Relaxed surfaces of Co2MnTi (Fm-3m)

Miller indices refer to the conventional cell with roughly a = 5.8 Å. A slab's termination, or an adsorbate's site, needn't be the most stable one. Unless it was free, the lattice is the bulk crystal's, which may come from another functional.

A (110) slab (10 Co, 5 Mn and 5 Ti atoms, net moment 26.3 μB), relaxed in r2SCAN:
20
Lattice="4.1353 0 0 0 5.8482 0 0 0 22.9705" pbc="T T F"
Mn 0 0 7.322
Co 2.068 1.448 7.42
Ti 0 2.924 7.4
Co 2.068 4.4 7.42
Ti 2.068 0 9.411
Co 0 1.472 9.419
Mn 2.068 2.924 9.409
Co 0 4.376 9.419
Mn 0 0 11.485
Co 2.068 1.466 11.485
Ti 0 2.924 11.485
Co 2.068 4.382 11.485
Ti 2.068 0 13.559
Co 0 1.472 13.551
Mn 2.068 2.924 13.562
Co 0 4.376 13.551
Mn 0 0 15.648
Co 2.068 1.448 15.55
Ti 0 2.924 15.571
Co 2.068 4.4 15.55

A (111) slab (8 Co, 4 Mn and 4 Ti atoms, net moment 20.1 μB), relaxed in r2SCAN with the first 6 atoms held:
16
Lattice="4.1353 0 0 -2.0676 3.5812 0 0 0 27.3616" pbc="T T F"
Co 0 0 11.571
Mn 0 2.387 12.415
Co 2.068 1.194 13.259
Ti 0 0 14.103
Co 0 2.387 14.947
Mn 2.068 1.194 15.791
Ti 0 2.387 7.494
Co 2.068 1.194 8.296
Mn 0 0 8.969
Co 0 2.387 9.844
Ti 2.068 1.194 10.756
Co 0 0 16.604
Ti 0 2.387 17.495
Co 2.068 1.194 18.338
Mn 0 0 19.088
Co 0 2.387 19.817

A (331) slab (32 Co, 16 Mn and 16 Ti atoms, net moment 81.6 μB), relaxed in r2SCAN:
64
Lattice="4.1353 0 0 0 18.0252 0 0 0 25.4333" pbc="T T F"
Ti 0 2.929 7.528
Co 2.068 1.465 7.793
Co 0 10.37 7.864
Mn 0 0.013 7.981
Mn 2.068 8.971 8.072
Co 2.068 16.637 8.433
Co 0 7.578 8.477
Ti 2.068 6.11 8.691
Ti 0 15.179 8.728
Co 0 4.75 9.12
Co 2.068 13.745 9.08
Mn 2.068 3.355 9.33
Mn 0 12.314 9.387
Co 0 1.934 9.685
Co 2.068 10.929 9.682
Ti 2.068 0.475 10.027
Ti 0 9.493 10.024
Co 2.068 8.02 10.392
Co 0 17.073 10.362
Mn 0 6.649 10.723
Mn 2.068 15.64 10.677
Co 2.068 5.227 11.033
Co 0 14.238 11.036
Ti 0 3.797 11.404
Ti 2.068 12.796 11.36
Co 2.068 2.379 11.702
Co 0 11.392 11.728
Mn 0 0.946 12.044
Mn 2.068 9.959 12.028
Co 0 8.536 12.408
Co 2.068 17.547 12.367
Ti 2.068 7.121 12.733
Ti 0 16.122 12.701
Co 2.068 14.707 13.026
Co 0 5.696 13.066
Mn 2.068 4.272 13.39
Mn 0 13.284 13.405
Co 0 2.839 13.731
Co 2.068 11.851 13.705
Ti 2.068 1.421 14.029
Ti 0 10.448 14.074
Co 2.068 9.005 14.398
Co 0 18.016 14.4
Mn 2.068 16.594 14.71
Mn 0 7.603 14.756
Co 0 15.223 15.041
Co 2.068 6.17 15.072
Ti 0 4.743 15.406
Ti 2.068 13.75 15.409
Co 2.068 3.283 15.748
Co 0 12.314 15.752
Mn 2.068 10.929 16.047
Mn 0 1.863 16.104
Co 2.068 0.468 16.313
Co 0 9.498 16.353
Ti 2.068 8.064 16.705
Ti 0 17.133 16.743
Co 0 6.606 17
Co 2.068 15.665 16.956
Mn 0 14.272 17.361
Mn 2.068 5.205 17.452
Co 0 3.753 17.641
Co 2.068 12.873 17.569
Ti 2.068 2.289 17.905

A (100) slab (8 Co, 4 Mn and 4 Ti atoms, net moment 21.8 μB), relaxed in r2SCAN with the first 8 atoms held:
16
Lattice="4.1353 0 0 0 4.1353 0 0 0 24.9343" pbc="T T F"
Co 2.068 0 10.274
Co 0 2.068 10.274
Mn 0 0 11.736
Ti 2.068 2.068 11.736
Co 2.068 0 13.198
Co 0 2.068 13.198
Ti 0 0 14.66
Mn 2.068 2.068 14.66
Co 2.068 0 7.453
Co 0 2.068 7.453
Ti 0 0 8.768
Mn 2.068 2.068 8.755
Co 2.068 0 16.187
Co 0 2.068 16.187
Ti 2.068 2.068 17.512
Mn 0 0 17.642
